Relaxed surfaces of ScHfSb (P4/nmm)

Miller indices refer to the conventional cell with roughly a = 4.2 Å, c = 7.8 Å. A slab's termination, or an adsorbate's site, needn't be the most stable one. Unless it was free, the lattice is the bulk crystal's, which may come from another functional.

A (001) slab with Sb2Sc2 beyond the crystal's formula (Hf2Sb4Sc4), relaxed in r2SCAN:
10
Lattice="4.199 0 0 0 4.199 0 0 0 26.1929" pbc="T T F"
Sb 1.05 1.05 7.556
Sc 3.149 3.149 7.944
Sc 1.05 1.05 10.468
Sb 3.149 3.149 10.915
Hf 3.149 1.05 13.096
Hf 1.05 3.149 13.096
Sb 1.05 1.05 15.277
Sc 3.149 3.149 15.725
Sc 1.05 1.05 18.249
Sb 3.149 3.149 18.637

A (001) slab with Hf4Sb2 beyond the crystal's formula (Hf10Sb8Sc6), relaxed in r2SCAN:
24
Lattice="5.9382 0 0 0 5.9382 0 0 0 28.0706" pbc="T T F"
Sc 1.485 0 7.718
Sb 1.485 2.969 7.849
Sb 4.454 0 7.85
Hf 4.454 2.969 7.921
Hf 0 1.485 10.085
Hf 2.969 1.485 10.085
Hf 0 4.453 10.085
Hf 2.969 4.453 10.085
Sb 1.485 0 12.301
Sb 4.454 2.969 12.301
Sc 4.454 0 12.848
Sc 1.485 2.969 12.845
Sc 1.485 0 15.226
Sc 4.454 2.969 15.223
Sb 4.454 0 15.769
Sb 1.485 2.969 15.77
Hf 0 1.484 17.986
Hf 2.969 1.484 17.986
Hf 0 4.454 17.986
Hf 2.969 4.454 17.986
Hf 4.454 0 20.15
Sb 1.485 0 20.222
Sb 4.454 2.969 20.221
Sc 1.485 2.969 20.353

A (001) slab with Sb4Sc4 beyond the crystal's formula (Hf2Sb6Sc6), relaxed in r2SCAN:
14
Lattice="4.199 0 0 0 4.199 0 0 0 35.84" pbc="T T F"
Sb 3.149 3.149 9.518
Sc 1.05 1.05 9.734
Sc 3.149 3.149 12.518
Sb 1.05 1.05 12.558
Sc 1.05 1.05 15.379
Sb 3.149 3.149 15.704
Hf 3.149 1.05 17.92
Hf 1.05 3.149 17.92
Sb 1.05 1.05 20.136
Sc 3.149 3.149 20.461
Sc 1.05 1.05 23.322
Sb 3.149 3.149 23.282
Sc 3.149 3.149 26.106
Sb 1.05 1.05 26.322
